Relaxed point defects in ScHf3N (Pmn21)

Each is one defect in a periodic cell, named by the atoms that it adds and removes. Nearby atoms may have rearranged, and its site needn't be the most stable one. Unless it was free, the lattice is the bulk crystal's, which may come from another functional.

Re in place of one Sc atom (Hf36N12ReSc11), relaxed in r2SCAN:
60
Lattice="6.445 5.637 -5.1388 -6.445 5.637 -5.1388 0 0 15.4163" pbc="T T T"
Hf 0.004 10.374 -7.776
N 0.003 8.536 -6.416
Hf -3.342 6.574 -5.161
Hf 3.342 6.573 -5.16
Sc 0.003 6.595 -5.147
Hf -1.632 9.271 -5.091
Hf 1.639 9.269 -5.091
N -3.245 8.367 -3.853
N 3.255 8.364 -3.853
Sc -3.181 4.649 -2.56
Sc 3.188 4.647 -2.56
Hf 0.005 10.286 -2.574
Hf 0.004 4.631 -2.542
Hf -1.623 7.602 -2.518
Hf 1.63 7.602 -2.519
N 0.004 8.486 -1.274
N 0.004 2.815 -1.233
Re 0.011 1.06 -0.009
Hf -3.228 6.597 0.003
Sc 0.004 6.599 -0.008
Hf 3.238 6.596 0.002
Hf -1.581 3.668 0.066
Hf 1.59 3.67 0.066
Hf -1.598 9.299 0.052
Hf 1.607 9.298 0.052
N -3.199 8.408 1.3
N 3.207 8.407 1.3
Hf -1.546 1.954 2.552
Hf 1.555 1.956 2.552
Sc -3.214 4.647 2.552
Sc 3.223 4.648 2.553
Hf 0.004 4.722 2.595
Hf -1.583 7.655 2.636
Hf 1.592 7.654 2.636
Hf 0.006 10.42 2.709
N 0.005 2.868 3.86
N 0.005 8.569 3.897
Hf -3.211 6.604 5.137
Sc 0.004 6.65 5.141
Hf 3.219 6.605 5.138
Sc 0.005 0.984 5.152
Hf -1.623 3.645 5.171
Hf 1.631 3.646 5.171
Hf -1.633 9.332 5.214
Hf 1.641 9.331 5.215
N -3.224 8.403 6.441
N 3.233 8.405 6.443
Hf -1.606 1.988 7.747
Hf 1.614 1.987 7.747
Sc -3.184 4.661 7.689
Hf 0.004 4.672 7.692
Sc 3.193 4.662 7.69
Hf -1.606 7.626 7.765
Hf 1.614 7.628 7.765
N 0.004 2.868 9
Sc 0.004 0.972 10.253
Hf -1.61 3.668 10.316
Hf 1.618 3.667 10.316
Hf -1.592 1.965 12.894
Hf 1.6 1.966 12.894

Re in place of one Hf atom (Hf35N12ReSc12), relaxed in r2SCAN:
60
Lattice="6.445 5.637 -5.1388 -6.445 5.637 -5.1388 0 0 15.4163" pbc="T T T"
Hf 0.004 10.332 -7.713
N 0.004 8.533 -6.402
Hf -3.235 6.616 -5.122
Sc 0.004 6.643 -5.135
Hf 3.243 6.616 -5.122
Hf -1.632 9.309 -5.092
Hf 1.64 9.309 -5.091
Sc -3.22 4.664 -2.579
Hf 0.004 4.687 -2.597
Sc 3.228 4.665 -2.579
Hf 0.004 10.329 -2.558
Hf -1.611 7.636 -2.517
Hf 1.62 7.636 -2.517
N 0.004 8.504 -1.264
N 0.004 2.915 -1.248
Sc 0.004 0.962 -0.031
Hf -3.258 6.61 -0.01
Sc 0.004 6.597 0.029
Hf 3.267 6.61 -0.01
Hf -1.624 9.284 0.048
Hf 1.632 9.284 0.048
Hf -1.569 3.712 0.115
Hf 1.577 3.712 0.115
N -3.194 2.802 1.311
N 3.203 2.802 1.311
N -3.227 8.398 1.3
N 3.236 8.397 1.3
Re 0.004 4.537 2.468
Hf -1.58 1.996 2.612
Hf 1.589 1.996 2.612
Sc -3.171 4.679 2.585
Sc 3.18 4.679 2.585
Hf -1.619 7.553 2.597
Hf 1.627 7.553 2.597
Hf 0.004 10.268 2.575
N 0.004 8.426 3.844
N 0.005 2.922 3.85
Sc 0.004 1.01 5.108
Sc 0.004 6.526 5.066
Hf -3.259 6.599 5.148
Hf 3.267 6.599 5.148
Hf -1.599 3.684 5.177
Hf 1.608 3.684 5.177
Hf -1.605 9.254 5.171
Hf 1.613 9.254 5.171
N -3.207 8.4 6.442
N 3.215 8.4 6.442
Sc -3.235 4.65 7.706
Hf 0.004 4.694 7.7
Sc 3.243 4.65 7.706
Hf -1.595 1.987 7.76
Hf 1.603 1.987 7.76
Hf -1.585 7.616 7.755
Hf 1.594 7.616 7.755
N 0.004 2.892 9.016
Sc 0.004 0.991 10.29
Hf -1.615 3.662 10.334
Hf 1.623 3.662 10.334
Hf -1.607 2.004 12.913
Hf 1.616 2.004 12.913

Re in place of one N atom (Hf36N11ReSc12), relaxed in r2SCAN:
60
Lattice="6.445 5.637 -5.1388 -6.445 5.637 -5.1388 0 0 15.4163" pbc="T T T"
Hf 0 10.339 -7.665
N 0 8.502 -6.423
Hf -3.19 6.595 -5.187
Sc 0 6.616 -5.159
Hf 3.19 6.595 -5.187
Hf -1.602 9.285 -5.104
Hf 1.602 9.285 -5.104
N -3.181 8.439 -3.877
N 3.181 8.439 -3.877
Sc -3.192 4.643 -2.576
Sc 3.192 4.643 -2.576
Hf 0 4.675 -2.593
Hf -1.591 7.593 -2.524
Hf 1.591 7.593 -2.524
Hf 0 10.293 -2.5
N 0 2.868 -1.298
N 0 8.489 -1.261
Sc 0 0.96 -0.064
Sc 0 6.61 -0.052
Hf -1.632 3.674 0.004
Hf 1.632 3.674 0.004
Hf -3.267 6.631 -0.039
Hf 3.267 6.631 -0.039
Hf -1.592 9.308 0.059
Hf 1.592 9.308 0.059
N -3.191 8.386 1.326
N 3.191 8.386 1.326
Hf -1.742 1.766 2.413
Hf 1.742 1.766 2.413
Hf 0 4.812 2.384
Sc -3.212 4.631 2.588
Sc 3.212 4.631 2.588
Hf -1.592 7.613 2.625
Hf 1.592 7.613 2.625
Hf 0 10.313 2.596
Re 0 2.795 3.937
N 0 8.5 3.887
Hf -3.274 6.62 5.124
Sc 0 6.582 5.077
Hf 3.274 6.62 5.124
Hf -1.6 9.303 5.2
Hf 1.6 9.303 5.2
Sc 0 0.75 5.381
Hf -1.776 3.901 5.361
Hf 1.776 3.901 5.361
N -3.209 8.405 6.436
N 3.209 8.405 6.436
Hf 0 4.73 7.75
Hf -1.581 7.6 7.739
Hf 1.581 7.6 7.739
Hf -1.614 1.997 7.777
Hf 1.614 1.997 7.777
Sc -3.277 4.672 7.767
Sc 3.277 4.672 7.767
N 0 2.889 9.023
Sc 0 0.99 10.28
Hf -1.616 3.657 10.33
Hf 1.616 3.657 10.33
Hf -1.606 1.987 12.878
Hf 1.606 1.987 12.878
